Relaxed surfaces of CsIrPt3Te2S6 (P-3m1)

Miller indices refer to the conventional cell with roughly a = 7.3 Å, c = 8.0 Å. A slab's termination, or an adsorbate's site, needn't be the most stable one. Unless it was free, the lattice is the bulk crystal's, which may come from another functional.

A (0001) slab (4 Cs, 4 Ir, 12 Pt, 24 S and 8 Te atoms), relaxed in r2SCAN+rVV10:
52
Lattice="7.254 0 0 0 12.5643 0 0 0 32.1481" pbc="T T F"
Cs 0 12.551 8.38
Te 0 4.185 10.467
Te 3.627 10.471 10.471
S 1.835 1.054 10.98
S 5.419 1.054 10.98
S 3.627 4.186 10.955
S 1.812 7.333 10.956
S 5.442 7.333 10.956
S 0 10.443 10.983
Pt 1.819 3.149 12.119
Pt 5.435 3.149 12.119
Pt 0 6.286 12.112
Ir 3.627 6.283 12.122
Pt 1.817 9.411 12.128
Pt 5.437 9.411 12.128
Ir 0 12.561 12.125
Pt 3.627 12.561 12.135
S 0 2.112 13.277
S 1.799 5.226 13.267
S 5.455 5.226 13.267
S 3.627 8.386 13.277
S 1.826 11.51 13.287
S 5.428 11.51 13.287
Te 3.627 2.102 13.794
Te 0 8.366 13.774
Cs 0 0.04 16.082
Cs 3.627 6.242 16.066
Te 0 4.18 18.354
Te 3.627 10.481 18.374
S 1.828 1.056 18.881
S 5.426 1.056 18.881
S 3.627 4.17 18.872
S 1.801 7.337 18.861
S 5.453 7.337 18.861
S 0 10.461 18.871
Ir 0 -0.001 20.026
Pt 1.808 3.133 20.029
Pt 5.446 3.133 20.029
Pt 0 6.286 20.013
Ir 3.627 6.285 20.023
Pt 1.81 9.435 20.02
Pt 5.444 9.435 20.02
Pt 3.627 12.56 20.036
S 0 2.096 21.193
S 1.792 5.228 21.168
S 5.462 5.228 21.168
S 3.627 8.404 21.165
S 1.815 11.513 21.192
S 5.439 11.513 21.192
Te 3.627 2.097 21.681
Te 0 8.375 21.677
Cs 3.627 6.295 23.769

A (01-11) slab (3 Cs, 3 Ir, 9 Pt, 18 S and 6 Te atoms), relaxed in r2SCAN+rVV10 with the first 13 atoms held:
39
Lattice="7.254 0 0 -3.627 10.0809 0 0 0 28.9906" pbc="T T F"
Te 3.627 7.828 13.103
S 3.627 4.33 13.234
Cs 3.627 0.832 13.323
Pt -1.813 5.872 13.323
Pt 1.813 5.872 13.323
S 0 7.415 13.411
Te 0 3.917 13.542
S -1.828 6.272 15.671
S 1.828 6.272 15.671
Ir 0 7.83 15.779
Pt 3.627 7.83 15.779
S -1.828 9.388 15.887
S 1.828 9.388 15.887
Te 0 3.824 8.166
S 0 0.476 8.324
Cs 3.627 7.112 8.444
Pt 1.807 1.893 8.532
Pt 5.447 1.893 8.532
S 3.627 3.441 8.485
Te 3.627 0.011 8.568
S 1.812 2.399 10.81
S 5.442 2.399 10.81
Pt 0 3.923 10.85
Ir 3.627 3.902 10.891
S -1.802 5.481 10.962
S 1.802 5.481 10.962
S 0 8.233 18.143
Te 3.627 1.657 18.163
Pt -1.808 9.776 18.25
Pt 1.808 9.776 18.25
S 0 1.194 18.365
Te 3.627 7.818 18.437
Cs 0 4.802 18.455
S 1.826 0.042 20.64
S 5.428 0.042 20.64
Ir 0 1.622 20.57
Pt 3.627 1.605 20.734
S 1.793 3.06 20.838
S 5.461 3.06 20.838

A (02-21) slab (8 Cs, 8 Ir, 24 Pt, 48 S and 16 Te atoms), relaxed in r2SCAN+rVV10:
104
Lattice="14.508 0 0 -3.627 16.9735 0 0 0 28.052" pbc="T T F"
Cs -0.004 3.762 8.303
S -1.839 15.563 9.038
S 9.093 15.556 9.045
S 1.822 15.535 9.083
S 5.431 15.53 9.087
S -0.001 6.936 9.426
S 7.255 6.862 9.481
Pt 0.007 16.918 9.57
Pt 7.247 16.913 9.573
Te 3.605 6.383 9.675
Te 10.903 6.384 9.677
Ir 3.627 16.849 9.721
Ir 10.88 16.875 9.698
Pt 1.81 8.275 9.932
Pt 12.698 8.276 9.933
Pt 5.458 8.22 9.954
Pt 9.05 8.221 9.954
Te 7.254 10.2 9.996
Te 0 10.271 10.006
S 1.837 1.423 10.1
S 5.436 1.41 10.098
S 9.074 1.407 10.099
S 12.669 1.42 10.101
S 3.641 9.755 10.24
S 10.867 9.757 10.24
Cs 3.621 13.157 10.779
Cs 10.891 13.169 10.763
S 10.881 16.659 11.947
Te -0.002 16.154 12.033
Te 7.256 16.15 12.037
S 3.627 16.636 11.96
S 1.805 8.232 12.24
S 12.703 8.232 12.24
S 5.455 8.232 12.26
S 9.054 8.232 12.26
Pt 1.822 1.094 12.487
Pt 5.435 1.078 12.488
Pt 9.073 1.076 12.488
Pt 12.685 1.092 12.488
Pt 0 9.7 12.644
Ir 3.63 9.64 12.706
Ir 10.878 9.64 12.706
Pt 7.254 9.702 12.656
Te -0.001 3.048 12.837
Te 7.254 3.027 12.824
S 3.632 2.544 12.976
S 10.876 2.542 12.976
S -1.816 11.172 13.181
S 1.815 11.172 13.18
S 5.439 11.176 13.172
S 9.07 11.176 13.172
Cs 3.628 5.992 14.033
Cs 10.88 5.982 14.019
S 1.816 0.803 14.871
S 5.438 0.798 14.88
S 9.069 0.798 14.88
S 12.692 0.803 14.872
S 3.632 9.432 15.077
S 10.876 9.43 15.076
Te 0.001 8.927 15.215
Te 7.254 8.947 15.228
Ir 3.63 2.334 15.346
Ir 10.878 2.335 15.346
Pt 0 2.274 15.408
Pt 7.253 2.272 15.396
Pt -1.822 10.88 15.565
Pt 1.823 10.882 15.564
Pt 5.435 10.898 15.564
Pt 9.073 10.897 15.564
S 1.805 3.742 15.812
S 5.454 3.743 15.792
S 9.053 3.743 15.792
S 12.703 3.742 15.812
Te 3.625 12.797 16.015
Te 10.883 12.794 16.019
S 0 12.289 16.105
S 7.254 12.312 16.092
Cs -0.01 15.779 17.289
Cs 7.26 15.791 17.273
S 3.641 2.217 17.812
S 10.867 2.22 17.812
Te 0 1.704 18.046
S -1.837 10.552 17.952
S 1.839 10.555 17.951
S 5.434 10.567 17.953
S 9.072 10.565 17.954
Te 7.254 1.775 18.056
Pt 1.81 3.698 18.119
Pt 12.698 3.699 18.12
Pt 5.458 3.753 18.098
Pt 9.05 3.754 18.098
Ir 7.254 12.099 18.331
Te 3.605 5.591 18.375
Te 10.903 5.591 18.377
Ir 0.001 12.073 18.354
Pt 3.634 12.035 18.479
Pt 10.874 12.03 18.482
S 0.001 5.038 18.626
S 7.253 5.112 18.571
S -1.788 13.385 19.014
S 1.788 13.392 19.007
S 5.45 13.418 18.965
S 9.059 13.413 18.969
Cs 0.004 8.213 19.749

A (10-10) slab (2 Cs, 2 Ir, 6 Pt, 12 S and 4 Te atoms), relaxed in r2SCAN+rVV10 with the first 9 atoms held:
26
Lattice="7.254 0 0 0 7.8841 0 0 0 27.9056" pbc="T T F"
Pt 0 0 12.378
Ir 3.627 0 12.378
Cs 3.627 3.942 12.378
S 1.799 1.151 13.433
S 5.455 1.151 13.433
Te 0 6.218 14.472
S 3.627 6.733 14.489
Pt 1.813 0 15.519
Pt 5.44 0 15.519
Te 3.627 6.238 8.307
S 0 6.774 8.318
Pt 1.798 7.804 9.322
Pt 5.456 7.804 9.322
S 3.627 1.167 10.234
Te 0 1.684 10.257
S 1.824 6.757 11.37
S 5.43 6.757 11.37
S 0 1.114 16.541
Te 3.627 1.616 16.629
S 1.836 6.714 17.635
S 5.418 6.714 17.635
Ir 0 0.11 18.558
Pt 3.627 0.022 18.66
Cs 0 3.989 18.923
S 1.794 1.119 19.627
S 5.46 1.119 19.627

A (02-21) slab (4 Cs, 4 Ir, 12 Pt, 24 S and 8 Te atoms), relaxed in r2SCAN+rVV10 with the first 14 atoms held:
52
Lattice="7.254 0 0 -3.627 16.9735 0 0 0 29.1376" pbc="T T F"
Cs 3.627 5.987 13.098
S 1.799 0.865 14.003
S 5.455 0.865 14.003
S 3.627 9.361 14.026
Te 0 8.876 14.201
Pt 0 2.325 14.557
Ir 3.627 2.325 14.557
Pt -1.813 10.812 14.557
Pt 1.813 10.812 14.557
Te 3.627 12.748 14.913
S 1.799 3.785 15.112
S 5.455 3.785 15.112
S 0 12.262 15.088
Cs 0 15.637 16.016
S 0 7.127 8.282
Te 3.627 6.615 8.517
Pt -1.799 8.453 8.844
Pt 1.799 8.453 8.844
Te 0 10.434 9.026
S 3.627 9.956 9.236
Cs 3.627 13.451 10.13
S 1.816 8.249 11.141
S 5.438 8.249 11.141
Te 0 16.27 11.122
S 3.627 16.767 11.092
Pt 0 9.69 11.618
Pt 1.807 1.095 11.697
Pt 5.447 1.095 11.697
Ir 3.627 9.652 11.666
Te 0 3.048 11.952
S 3.627 2.575 12.118
S -1.807 11.15 12.187
S 1.807 11.15 12.187
S 3.627 2.045 16.945
S -1.838 10.522 16.947
S 1.838 10.522 16.947
Te 0 1.54 17.114
Ir 0 12.06 17.327
Pt 3.627 12.025 17.418
Pt 1.818 3.496 17.48
Pt 5.436 3.496 17.48
Te 3.627 5.404 17.933
S -1.798 13.399 17.909
S 1.798 13.399 17.909
S 0 4.911 18.003
Cs 0 8.467 19.21
S 1.824 3.174 19.877
S 5.43 3.174 19.877
Ir 0 4.712 20.236
Pt 3.627 4.653 20.384
S 1.797 6.042 20.853
S 5.457 6.042 20.853

A (01-12) slab (4 Cs, 4 Ir, 12 Pt, 24 S and 8 Te atoms), relaxed in r2SCAN+rVV10 with the first 18 atoms held:
52
Lattice="7.254 0 0 0 14.8331 0 0 0 30.1504" pbc="T T F"
S 3.627 4.145 12.771
Pt 1.813 2.661 13.199
Pt 5.44 2.661 13.199
S 0 1.176 13.626
Te 3.627 0.888 14.054
S 1.799 6.827 14.454
S 5.455 6.827 14.454
Pt 0 5.321 14.868
Ir 3.627 5.321 14.868
Cs 0 12.738 14.868
S 1.799 3.815 15.282
S 5.455 3.815 15.282
Te 3.627 9.755 15.683
S 0 9.466 16.11
Pt 1.813 7.982 16.538
Pt 5.44 7.982 16.538
S 3.627 6.497 16.965
Te 0 6.209 17.393
Cs 0 1.877 8.3
Te 3.627 13.888 9.005
S 0 13.581 9.428
Pt 1.824 12.133 9.915
Pt 5.43 12.133 9.915
S 3.627 10.723 10.069
Te 0 10.3 10.254
S 1.831 1.501 11.109
S 5.423 1.501 11.109
Ir 0 14.821 11.536
Pt 3.627 14.824 11.515
Cs 3.627 7.77 11.731
S 1.817 13.352 11.942
S 5.437 13.352 11.942
Te 0 4.426 12.338
S 1.82 12.14 17.8
S 5.434 12.14 17.8
Ir 0 10.632 18.212
Pt 3.627 10.627 18.21
Cs 3.627 3.35 18.412
S 1.819 9.124 18.631
S 5.435 9.124 18.631
Te 0 0.268 19.165
S 3.627 14.727 19.495
Pt 1.801 13.27 19.899
Pt 5.453 13.27 19.899
S 0 11.756 20.322
Te 3.627 11.503 20.708
S 1.84 2.49 21.256
S 5.414 2.49 21.256
Ir 3.627 1.04 21.429
Pt 0 1.083 21.613
S 1.801 14.408 22.031
S 5.453 14.408 22.031

A (20-21) slab (4 Cs, 4 Ir, 12 Pt, 24 S and 8 Te atoms), relaxed in r2SCAN+rVV10 with the first 17 atoms held:
52
Lattice="7.254 0 0 3.627 16.9735 0 0 0 28.3129" pbc="T T F"
Ir 3.627 4.999 12.697
Pt 7.254 4.999 12.697
Pt 5.44 13.486 12.697
Pt 9.067 13.486 12.697
Te 7.254 2.676 14.026
S 1.799 5.678 14.104
S 5.455 5.678 14.104
S 3.627 14.174 14.081
S 3.627 3.149 14.232
Cs 3.627 8.661 14.156
S 5.455 11.645 14.209
S 9.053 11.645 14.209
Te 7.254 14.646 14.287
Pt 1.813 3.837 15.615
Pt 5.44 3.837 15.615
Ir 3.627 12.323 15.615
Pt 7.254 12.323 15.615
Te 3.627 5.912 8.061
S 7.254 6.081 8.439
S 5.456 13.447 8.55
S 9.052 13.447 8.55
Cs 7.254 10.266 8.704
Pt 3.627 14.362 9.714
Pt 1.793 6.333 9.846
Pt 5.461 6.333 9.846
Ir 7.254 14.25 9.784
S 5.418 15.255 11.021
S 9.09 15.255 11.021
Cs 3.627 1.327 11.156
S 3.627 6.944 11.234
Te 3.627 12.248 11.155
S 1.816 4.424 11.275
S 5.438 4.424 11.275
S 7.254 12.725 11.412
Te 7.254 7.412 11.533
S 7.254 4.499 16.985
Te 7.254 9.986 16.982
S 5.426 13.009 16.959
S 9.082 13.009 16.959
S 1.824 1.951 17.125
S 5.43 1.951 17.125
S 3.627 10.449 17.196
Te 3.627 4.883 17.262
Cs 3.627 15.937 17.886
Pt 3.627 2.626 18.547
Ir 7.254 2.799 18.484
Pt 5.457 11.288 18.491
Pt 9.051 11.288 18.491
S 7.254 11.905 19.79
S 1.777 3.211 19.861
S 5.477 3.211 19.861
Te 3.627 12.33 20.043

A (30-31) slab (6 Cs, 6 Ir, 18 Pt, 36 S and 12 Te atoms), relaxed in r2SCAN+rVV10 with the first 35 atoms held:
78
Lattice="7.254 0 0 3.627 24.4723 0 0 0 30.2666" pbc="T T F"
Pt 1.813 5.201 12.541
Pt 5.44 5.201 12.541
Cs 3.627 17.437 12.541
S 5.455 14.469 12.845
S 9.053 14.469 12.845
Te 7.254 11.479 13.125
S 3.627 11.973 13.274
Ir 3.627 21.247 13.553
Pt 7.254 21.247 13.553
S 7.254 6.049 13.833
Te 3.627 6.543 13.981
S 1.828 3.553 14.262
S 5.426 3.553 14.262
Cs 7.254 0.585 14.565
Pt 5.44 12.821 14.565
Pt 9.067 12.821 14.565
S 5.455 22.089 14.869
S 9.053 22.089 14.869
Te 7.254 19.099 15.149
S 3.627 19.593 15.298
Pt 3.627 4.395 15.577
Ir 7.254 4.395 15.577
S 7.254 13.669 15.856
Te 3.627 14.163 16.005
S 1.828 11.173 16.286
S 5.426 11.173 16.286
Cs 7.254 8.204 16.589
Pt 5.44 20.441 16.589
Pt 9.067 20.441 16.589
S 1.828 5.236 16.893
S 5.426 5.236 16.893
Te 3.627 2.246 17.173
S 7.254 2.74 17.322
Pt 3.627 12.014 17.601
Ir 7.254 12.014 17.601
S 1.83 4.641 8.431
S 5.424 4.641 8.431
Te 3.627 21.646 8.833
Cs 3.627 1.498 8.962
S 7.254 21.836 9.195
Pt 7.254 5.694 9.471
Ir 3.627 5.594 9.555
Cs 3.627 9.755 10.337
S 5.428 12.734 10.345
S 9.08 12.734 10.345
Pt 5.461 22.246 10.566
Pt 9.047 22.246 10.566
S 1.789 6.744 10.657
S 5.465 6.744 10.657
Te 7.254 3.781 11.168
S 3.627 4.287 11.362
Ir 3.627 13.472 11.604
Pt 7.254 13.556 11.56
S 3.627 23.008 11.875
Te 7.254 23.509 12.12
S 5.439 20.512 12.206
S 9.069 20.512 12.206
S 7.254 21.261 17.87
Te 3.627 21.675 18.1
S 5.43 18.747 18.312
S 9.078 18.747 18.312
Pt 1.828 3.66 18.569
Pt 5.426 3.66 18.569
S 5.454 12.851 18.857
S 9.053 12.851 18.857
Te 3.627 9.849 19.224
S 7.254 10.334 19.38
Cs 7.254 15.872 19.453
Pt 3.627 19.585 19.644
Ir 7.254 19.75 19.56
S 3.627 4.337 19.839
Te 7.254 4.835 20.015
Pt 1.829 11.314 20.573
Pt 5.425 11.314 20.573
S 5.477 20.321 20.88
S 9.031 20.321 20.88
S 3.627 12.077 21.792
Te 7.254 12.535 21.991

A (30-32) slab (6 Cs, 6 Ir, 18 Pt, 36 S and 12 Te atoms), relaxed in r2SCAN+rVV10 with the first 33 atoms held:
78
Lattice="7.254 0 0 0 26.7822 0 0 0 29.7297" pbc="T T F"
Pt 0 4.016 12.67
Ir 3.627 4.016 12.67
Cs 0 17.407 12.67
S 1.828 20.367 13.048
S 5.426 20.367 13.048
S 0 22.895 13.196
Te 3.627 23.342 13.452
Pt 1.813 12.452 13.595
Pt 5.44 12.452 13.595
Te 0 1.561 13.738
S 3.627 2.009 13.995
S 1.799 4.537 14.142
S 5.455 4.537 14.142
Cs 3.627 7.497 14.52
Ir 0 20.888 14.52
Pt 3.627 20.888 14.52
S 1.799 10.457 14.897
S 5.455 10.457 14.897
S 3.627 12.985 15.045
Te 0 13.432 15.302
Pt 1.813 2.542 15.444
Pt 5.44 2.542 15.444
Te 3.627 18.434 15.587
S 0 18.881 15.844
S 1.828 21.409 15.992
S 5.426 21.409 15.992
Pt 0 10.978 16.369
Ir 3.627 10.978 16.369
Cs 0 24.369 16.369
S 1.828 0.547 16.746
S 5.426 0.547 16.746
S 0 3.075 16.894
Te 3.627 3.522 17.151
Te 3.627 5.389 8.152
S 0 5.496 8.548
Cs 0 9.692 9.276
S 1.798 12.862 9.471
S 5.456 12.862 9.471
Te 0 22.029 9.937
Pt 1.794 5.617 9.971
Pt 5.46 5.617 9.971
S 3.627 22.17 10.327
Pt 3.627 13.647 10.726
Ir 0 13.528 10.783
S 1.823 3.569 11.201
S 5.431 3.569 11.201
Cs 3.627 26.742 11.185
S 3.627 6.094 11.414
Pt 1.83 22.357 11.743
Pt 5.424 22.357 11.743
Te 0 6.522 11.756
Te 3.627 11.389 11.927
S 1.836 14.393 12.122
S 5.418 14.393 12.122
S 0 11.835 12.235
Pt 1.809 19.399 17.295
Pt 5.445 19.399 17.295
Te 0 8.505 17.47
S 3.627 8.94 17.734
S 1.827 11.511 17.78
S 5.427 11.511 17.78
Pt 3.627 1.129 18.217
Ir 0 1.239 18.191
S 1.803 17.35 18.573
S 5.451 17.35 18.573
S 3.627 19.895 18.732
Cs 3.627 14.296 19.049
Pt 1.797 9.631 19.114
Pt 5.457 9.631 19.114
Te 0 20.24 19.055
S 1.784 1.597 19.579
S 5.47 1.597 19.579
Ir 3.627 18.028 20.022
Pt 0 17.847 20.065
S 0 10.102 20.472
Te 3.627 10.489 20.775
S 1.851 18.266 21.441
S 5.403 18.266 21.441

A (10-12) slab (4 Cs, 4 Ir, 12 Pt, 24 S and 8 Te atoms), relaxed in r2SCAN+rVV10 with the first 26 atoms held:
52
Lattice="7.254 0 0 0 14.8331 0 0 0 31.5708" pbc="T T F"
S 1.799 13.42 13.364
S 5.455 13.42 13.364
Pt 1.813 11.042 13.497
Pt 5.44 11.042 13.497
S 1.828 8.663 13.631
S 5.426 8.663 13.631
Te 3.627 5.722 14.868
S 0 10.781 15.02
Cs 3.627 0.965 15.167
Ir 0 8.381 15.167
Pt 3.627 8.381 15.167
S 0 5.981 15.314
Te 3.627 11.041 15.465
S 1.828 8.099 16.703
S 5.426 8.099 16.703
Pt 1.813 5.72 16.836
Pt 5.44 5.72 16.836
S 1.799 3.342 16.97
S 5.455 3.342 16.97
Te 0 0.4 18.207
S 3.627 5.46 18.359
Pt 0 3.06 18.506
Ir 3.627 3.06 18.506
Cs 0 10.476 18.506
S 3.627 0.66 18.653
Te 0 5.719 18.804
Cs 3.627 14.274 7.642
Te 3.627 2.882 8.879
S 0 2.449 9.139
Pt 1.799 1.787 10.408
Pt 5.455 1.787 10.408
S 1.801 14.213 10.394
S 5.453 14.213 10.394
Te 0 11.104 11.526
S 3.627 1.389 11.86
Cs 0 5.592 11.909
Pt 0 13.767 11.867
Ir 3.627 13.777 11.862
S 3.627 11.345 11.951
Te 0 1.559 12.376
S 1.812 2.795 20.045
S 5.442 2.795 20.045
Pt 1.818 0.411 20.176
Pt 5.436 0.411 20.176
S 1.834 12.831 20.325
S 5.42 12.831 20.325
S 0 0.168 21.677
Pt 3.627 12.571 21.882
Ir 0 12.75 21.918
Te 3.627 0.325 22.118
S 1.772 12.293 23.282
S 5.482 12.293 23.282

A (10-12) slab (4 Cs, 4 Ir, 12 Pt, 24 S and 8 Te atoms), relaxed in r2SCAN+rVV10 with the first 26 atoms held:
52
Lattice="7.254 0 0 0 14.8331 0 0 0 31.5708" pbc="T T F"
S 1.799 13.42 13.364
S 5.455 13.42 13.364
Pt 1.813 11.042 13.497
Pt 5.44 11.042 13.497
S 1.828 8.663 13.631
S 5.426 8.663 13.631
Te 3.627 5.722 14.868
S 0 10.781 15.02
Cs 3.627 0.965 15.167
Ir 0 8.381 15.167
Pt 3.627 8.381 15.167
S 0 5.981 15.314
Te 3.627 11.041 15.465
S 1.828 8.099 16.703
S 5.426 8.099 16.703
Pt 1.813 5.72 16.836
Pt 5.44 5.72 16.836
S 1.799 3.342 16.97
S 5.455 3.342 16.97
Te 0 0.4 18.207
S 3.627 5.46 18.359
Pt 0 3.06 18.506
Ir 3.627 3.06 18.506
Cs 0 10.476 18.506
S 3.627 0.66 18.653
Te 0 5.719 18.804
Cs 3.627 14.378 7.642
Te 3.627 2.952 8.936
S 0 2.478 9.166
Pt 1.799 1.805 10.43
Pt 5.455 1.805 10.43
S 1.8 14.222 10.395
S 5.454 14.222 10.395
Te 0 11.106 11.526
S 3.627 1.388 11.876
Cs 0 5.539 11.877
S 3.627 11.345 11.95
Pt 0 13.769 11.868
Ir 3.627 13.781 11.865
Te 0 1.553 12.397
S 1.813 2.798 20.045
S 5.441 2.798 20.045
Pt 1.819 0.415 20.177
Pt 5.435 0.415 20.177
S 1.831 12.834 20.327
S 5.423 12.834 20.327
S 0 0.184 21.68
Pt 3.627 12.576 21.884
Ir 0 12.768 21.928
Te 3.627 0.332 22.12
S 1.771 12.291 23.281
S 5.483 12.291 23.281

A (01-13) slab (5 Cs, 5 Ir, 15 Pt, 30 S and 10 Te atoms), relaxed in r2SCAN+rVV10 with the first 32 atoms held:
65
Lattice="7.254 0 0 -3.627 20.4291 0 0 0 30.369" pbc="T T F"
S 3.627 4.292 12.375
S -1.799 19.011 12.481
S 1.799 19.011 12.481
Pt 1.813 2.898 13.039
Pt 5.44 2.898 13.039
Cs 0 13.112 13.039
S 1.799 7.213 13.596
S 5.455 7.213 13.596
S 0 1.503 13.703
Te 3.627 1.289 14.172
Pt 0 5.795 14.251
Ir 3.627 5.795 14.251
Te 3.627 10.302 14.33
S 0 10.088 14.799
S 1.799 4.378 14.906
S 5.455 4.378 14.906
Pt 1.813 8.693 15.463
Pt 5.44 8.693 15.463
Cs 3.627 18.908 15.463
S -1.828 13.009 16.021
S 1.828 13.009 16.021
S 3.627 7.299 16.128
Te 0 7.084 16.597
Ir 0 11.591 16.676
Pt 3.627 11.591 16.676
Te 0 16.098 16.754
S 3.627 15.883 17.223
S 1.828 10.173 17.33
S 5.426 10.173 17.33
Cs 3.627 4.274 17.888
Pt -1.813 14.489 17.888
Pt 1.813 14.489 17.888
Cs 0 1.174 8.355
Te 0 19.031 9.517
S 3.627 18.783 9.998
Pt -1.798 17.437 10.713
Pt 1.798 17.437 10.713
Cs 3.627 7.355 10.863
S 0 16.068 11.111
S 1.828 1.397 11.171
S 5.426 1.397 11.171
Te 3.627 15.683 11.317
Pt 0 20.402 11.819
Ir 3.627 20.393 11.84
Te 0 4.501 11.883
S -1.807 18.79 18.435
S 1.807 18.79 18.435
S 0 13.073 18.554
Te 3.627 12.882 18.99
Pt 0 17.371 19.099
Ir 3.627 17.376 19.1
Te 0 1.504 19.234
S 3.627 1.186 19.633
S -1.808 15.96 19.764
S 1.808 15.96 19.764
Pt -1.828 20.265 20.3
Pt 1.828 20.265 20.3
S 1.843 4.066 20.869
S 5.411 4.066 20.869
S 3.627 18.851 20.988
Ir 3.627 2.675 21.314
Te 0 18.672 21.413
Pt 0 2.756 21.49
S 1.8 1.353 22.189
S 5.454 1.353 22.189

A (30-31) slab (6 Cs, 6 Ir, 18 Pt, 36 S and 12 Te atoms), relaxed in r2SCAN+rVV10 with the first 48 atoms held:
78
Lattice="7.254 0 0 3.627 24.4723 0 0 0 32.2904" pbc="T T F"
Pt 1.813 5.201 12.541
Pt 5.44 5.201 12.541
Cs 3.627 17.437 12.541
S 5.455 14.469 12.845
S 9.053 14.469 12.845
Te 7.254 11.479 13.125
S 3.627 11.973 13.274
Ir 3.627 21.247 13.553
Pt 7.254 21.247 13.553
S 7.254 6.049 13.833
Te 3.627 6.543 13.981
S 1.828 3.553 14.262
S 5.426 3.553 14.262
Cs 7.254 0.585 14.565
Pt 5.44 12.821 14.565
Pt 9.067 12.821 14.565
S 5.455 22.089 14.869
S 9.053 22.089 14.869
Te 7.254 19.099 15.149
S 3.627 19.593 15.298
Pt 3.627 4.395 15.577
Ir 7.254 4.395 15.577
S 7.254 13.669 15.856
Te 3.627 14.163 16.005
S 1.828 11.173 16.286
S 5.426 11.173 16.286
Cs 7.254 8.204 16.589
Pt 5.44 20.441 16.589
Pt 9.067 20.441 16.589
S 1.828 5.236 16.893
S 5.426 5.236 16.893
Te 3.627 2.246 17.173
S 7.254 2.74 17.322
Pt 3.627 12.014 17.601
Ir 7.254 12.014 17.601
S 7.254 21.289 17.88
Te 3.627 21.782 18.029
S 5.426 18.793 18.309
S 9.082 18.793 18.309
Pt 1.813 3.588 18.613
Pt 5.44 3.588 18.613
Cs 7.254 15.824 18.613
S 5.426 12.856 18.917
S 9.082 12.856 18.917
Te 3.627 9.866 19.197
S 7.254 10.36 19.346
Pt 3.627 19.634 19.625
Ir 7.254 19.634 19.625
S 1.833 5.068 8.273
S 5.421 5.068 8.273
Cs 3.627 2.241 8.536
Pt 7.254 5.907 9.477
Ir 3.627 5.815 9.556
Cs 3.627 9.815 10.302
S 5.427 12.76 10.33
S 9.081 12.76 10.33
S 1.786 6.843 10.749
S 5.468 6.843 10.749
Te 7.254 3.889 11.081
S 3.627 4.38 11.287
Ir 3.627 13.478 11.604
Pt 7.254 13.562 11.558
S 5.415 20.594 12.245
S 9.093 20.594 12.245
S 3.627 4.141 19.911
Te 7.254 4.376 20.278
Pt 1.828 11.28 20.592
Pt 5.426 11.28 20.592
S 5.458 20.447 20.905
S 9.05 20.447 20.905
Te 3.627 17.435 21.173
S 7.254 17.923 21.368
S 3.627 11.957 21.861
Te 7.254 12.47 22.026
Pt 5.424 18.839 22.59
Pt 9.084 18.839 22.59
S 3.627 19.535 23.834
Te 7.254 19.84 24.141

A (30-31) slab (6 Cs, 6 Ir, 18 Pt, 36 S and 12 Te atoms), relaxed in r2SCAN+rVV10 with the first 48 atoms held:
78
Lattice="7.254 0 0 3.627 24.4723 0 0 0 32.2904" pbc="T T F"
Pt 1.813 5.201 12.541
Pt 5.44 5.201 12.541
Cs 3.627 17.437 12.541
S 5.455 14.469 12.845
S 9.053 14.469 12.845
Te 7.254 11.479 13.125
S 3.627 11.973 13.274
Ir 3.627 21.247 13.553
Pt 7.254 21.247 13.553
S 7.254 6.049 13.833
Te 3.627 6.543 13.981
S 1.828 3.553 14.262
S 5.426 3.553 14.262
Cs 7.254 0.585 14.565
Pt 5.44 12.821 14.565
Pt 9.067 12.821 14.565
S 5.455 22.089 14.869
S 9.053 22.089 14.869
Te 7.254 19.099 15.149
S 3.627 19.593 15.298
Pt 3.627 4.395 15.577
Ir 7.254 4.395 15.577
S 7.254 13.669 15.856
Te 3.627 14.163 16.005
S 1.828 11.173 16.286
S 5.426 11.173 16.286
Cs 7.254 8.204 16.589
Pt 5.44 20.441 16.589
Pt 9.067 20.441 16.589
S 1.828 5.236 16.893
S 5.426 5.236 16.893
Te 3.627 2.246 17.173
S 7.254 2.74 17.322
Pt 3.627 12.014 17.601
Ir 7.254 12.014 17.601
S 7.254 21.289 17.88
Te 3.627 21.782 18.029
S 5.426 18.793 18.309
S 9.082 18.793 18.309
Pt 1.813 3.588 18.613
Pt 5.44 3.588 18.613
Cs 7.254 15.824 18.613
S 5.426 12.856 18.917
S 9.082 12.856 18.917
Te 3.627 9.866 19.197
S 7.254 10.36 19.346
Pt 3.627 19.634 19.625
Ir 7.254 19.634 19.625
S 1.837 5.148 8.249
S 5.417 5.148 8.249
Cs 3.627 2.312 8.473
Pt 7.254 5.94 9.479
Ir 3.627 5.845 9.558
Cs 3.627 9.835 10.27
S 5.425 12.788 10.314
S 9.083 12.788 10.314
S 1.785 6.853 10.766
S 5.469 6.853 10.766
Te 7.254 3.894 11.075
S 3.627 4.39 11.277
Ir 3.627 13.478 11.601
Pt 7.254 13.566 11.554
S 5.413 20.629 12.234
S 9.095 20.629 12.234
S 3.627 4.153 19.906
Te 7.254 4.379 20.277
Pt 1.829 11.269 20.602
Pt 5.425 11.269 20.602
S 5.457 20.446 20.908
S 9.051 20.446 20.908
Te 3.627 17.438 21.173
S 7.254 17.926 21.369
S 3.627 11.926 21.873
Te 7.254 12.318 22.127
Pt 5.424 18.839 22.594
Pt 9.084 18.839 22.594
S 3.627 19.517 23.847
Te 7.254 19.811 24.16
